Relaxed surfaces of TaRu2Al2 (I4/mmm)

Miller indices refer to the conventional cell with roughly a = 3.1 Å, c = 14.7 Å. A slab's termination, or an adsorbate's site, needn't be the most stable one. Unless it was free, the lattice is the bulk crystal's, which may come from another functional.

A (001) slab (2 Al, 2 Ru and 1 Ta atoms), relaxed in r2SCAN:
5
Lattice="3.0814 0 0 0 3.0814 0 0 0 20.8992" pbc="T T F"
Al 0 0 7.482
Ru 1.541 1.541 8.744
Ta 0 0 10.45
Ru 1.541 1.541 12.156
Al 0 0 13.417

A (001) slab with H added as an adsorbate (8 Al, 1 H, 8 Ru and 4 Ta atoms), relaxed in r2SCAN with the first 12 atoms held:
21
Lattice="6.1628 0 0 0 6.1628 0 0 0 20.8992" pbc="T T F"
Al 0 0 6.232
Al 3.081 0 6.232
Al 0 3.081 6.232
Al 3.081 3.081 6.232
Ru 1.541 1.541 7.494
Ru 4.622 1.541 7.494
Ru 1.541 4.622 7.494
Ru 4.622 4.622 7.494
Ta 0 0 9.2
Ta 3.081 0 9.2
Ta 0 3.081 9.2
Ta 3.081 3.081 9.2
Ru 1.531 1.531 10.838
Ru 4.632 1.531 10.838
Ru 1.531 4.632 10.838
Ru 4.632 4.632 10.838
Al 3.081 0 12.121
Al 0 3.081 12.121
Al 3.081 3.081 12.11
Al 0 0 12.398
H 0 0 14.001

A (001) slab with CO added as an adsorbate (8 Al, 1 C, 1 O, 8 Ru and 4 Ta atoms), relaxed in r2SCAN with the first 12 atoms held:
22
Lattice="6.1628 0 0 0 6.1628 0 0 0 20.8992" pbc="T T F"
Al 0 0 6.232
Al 3.081 0 6.232
Al 0 3.081 6.232
Al 3.081 3.081 6.232
Ru 1.541 1.541 7.494
Ru 4.622 1.541 7.494
Ru 1.541 4.622 7.494
Ru 4.622 4.622 7.494
Ta 0 0 9.2
Ta 3.081 0 9.2
Ta 0 3.081 9.2
Ta 3.081 3.081 9.2
Ru 1.541 1.475 10.663
Ru 1.541 4.626 10.696
Ru 4.622 1.588 10.836
Ru 4.622 4.643 10.909
Al 3.084 0.023 12.248
Al 6.161 0.023 12.248
Al 0.12 3.088 12.214
Al 2.961 3.088 12.214
C 1.541 1.12 12.86
O 1.541 2.51 13.383

A (001) slab with CO added as an adsorbate (8 Al, 1 C, 1 O, 8 Ru and 4 Ta atoms), relaxed in r2SCAN with the first 12 atoms held:
22
Lattice="6.1628 0 0 0 6.1628 0 0 0 20.8992" pbc="T T F"
Al 0 0 6.232
Al 3.081 0 6.232
Al 0 3.081 6.232
Al 3.081 3.081 6.232
Ru 1.541 1.541 7.494
Ru 4.622 1.541 7.494
Ru 1.541 4.622 7.494
Ru 4.622 4.622 7.494
Ta 0 0 9.2
Ta 3.081 0 9.2
Ta 0 3.081 9.2
Ta 3.081 3.081 9.2
Ru 1.532 1.532 10.888
Ru 4.631 1.532 10.888
Ru 1.531 4.632 10.888
Ru 4.631 4.632 10.888
Al 3.081 3.082 12.139
Al 0 0.001 12.243
Al 3.081 0 12.156
Al 0 3.081 12.156
C 6.162 0.002 14.255
O 0.001 6.161 15.397
